Relaxed crystal structures

Na2VBr4 (Cmmm), relaxed in r2SCAN+U:
{"group": "Cmmm", "cell": {"a": 8.495, "b": 11.71, "c": 3.99}, "sites": [["Na", "4e", 0.25, 0.25, 0], ["V", "2c", 0.5, 0, 0.5], ["Br", "4g", 0.2858, 0, 0], ["Br", "4j", 0, 0.2711, 0.5]]}

Rb3VBr3Cl2 (P63/mcm), relaxed in r2SCAN+U:
{"group": "P6_3/mcm", "cell": {"a": 9.477, "c": 7.148}, "sites": [["Rb", "6g", 0.5774, 0, 0.25], ["V", "2b", 0, 0, 0], ["Br", "6g", 0.2134, 0, 0.25], ["Cl", "4d", "1/3", "2/3", 0]]}

Cs3VI2Br3 (Cmcm), relaxed in r2SCAN+U:
{"group": "Cmcm", "cell": {"a": 17.355, "b": 13.86, "c": 6.32}, "sites": [["Cs", "4c", 0, 0.6516, 0.25], ["Cs", "8g", 0.2227, 0.1256, 0.25], ["V", "4a", 0, 0, 0], ["Br", "4c", 0, 0.1499, 0.25], ["Br", "8g", 0.1041, 0.9145, 0.25], ["I", "8g", 0.1458, 0.386, 0.25]]}

Cs3VBr2Cl3 (Cmcm), relaxed in r2SCAN+U:
{"group": "Cmcm", "cell": {"a": 16.334, "b": 12.914, "c": 6.004}, "sites": [["Cs", "4c", 0, 0.6441, 0.25], ["Cs", "8g", 0.2269, 0.1287, 0.25], ["V", "4a", 0, 0, 0], ["Cl", "4c", 0, 0.1503, 0.25], ["Cl", "8g", 0.1034, 0.9144, 0.25], ["Br", "8g", 0.1455, 0.3889, 0.25]]}

CsI (Fm-3m), relaxed in r2SCAN+U:
{"group": "Fm-3m", "cell": {"a": 7.788}, "sites": [["Cs", "4a", 0, 0, 0], ["I", "4b", 0.5, 0.5, 0.5]]}

Cs7V2I5Br6 (C2/m), relaxed in r2SCAN+U:
{"group": "C2/m", "cell": {"a": 23.919, "b": 6.098, "c": 12.789, "beta": 97.17}, "sites": [["Cs", "4i", 0.073, 0, 0.8734], ["Cs", "4i", 0.3793, 0, 0.7662], ["Cs", "4i", 0.3063, 0, 0.3513], ["Cs", "2c", 0, 0, 0.5], ["V", "4e", 0.25, 0.25, 0], ["Br", "4i", 0.3366, 0, 0.062], ["Br", "4i", 0.2257, 0, 0.8294], ["Br", "4i", 0.1857, 0, 0.106], ["I", "2b", 0, 0.5, 0], ["I", "4i", 0.4658, 0, 0.3224], ["I", "4i", 0.157, 0, 0.4435]]}

Cs7V2I7Br4 (C2/m), relaxed in r2SCAN+U:
{"group": "C2/m", "cell": {"a": 24.446, "b": 6.2, "c": 12.806, "beta": 96.22}, "sites": [["Cs", "4i", 0.0693, 0, 0.8681], ["Cs", "4i", 0.3802, 0, 0.7658], ["Cs", "4i", 0.3059, 0, 0.3572], ["Cs", "2c", 0, 0, 0.5], ["V", "4e", 0.25, 0.25, 0], ["I", "4i", 0.3431, 0, 0.0674], ["Br", "4i", 0.2287, 0, 0.8307], ["Br", "4i", 0.1876, 0, 0.1071], ["I", "2b", 0, 0.5, 0], ["I", "4i", 0.4667, 0, 0.3263], ["I", "4i", 0.1562, 0, 0.4434]]}

Rb7V2I5Br6 (C2/m), relaxed in r2SCAN+U:
{"group": "C2/m", "cell": {"a": 22.951, "b": 5.918, "c": 12.373, "beta": 96.56}, "sites": [["Rb", "4i", 0.0734, 0, 0.8698], ["Rb", "4i", 0.3818, 0, 0.7655], ["Rb", "4i", 0.3062, 0, 0.3554], ["Rb", "2c", 0, 0, 0.5], ["V", "4e", 0.25, 0.25, 0], ["Br", "4i", 0.3386, 0, 0.0738], ["Br", "4i", 0.2291, 0, 0.8205], ["Br", "4i", 0.178, 0, 0.1033], ["I", "2b", 0, 0.5, 0], ["I", "4i", 0.4657, 0, 0.3272], ["I", "4i", 0.1566, 0, 0.4442]]}
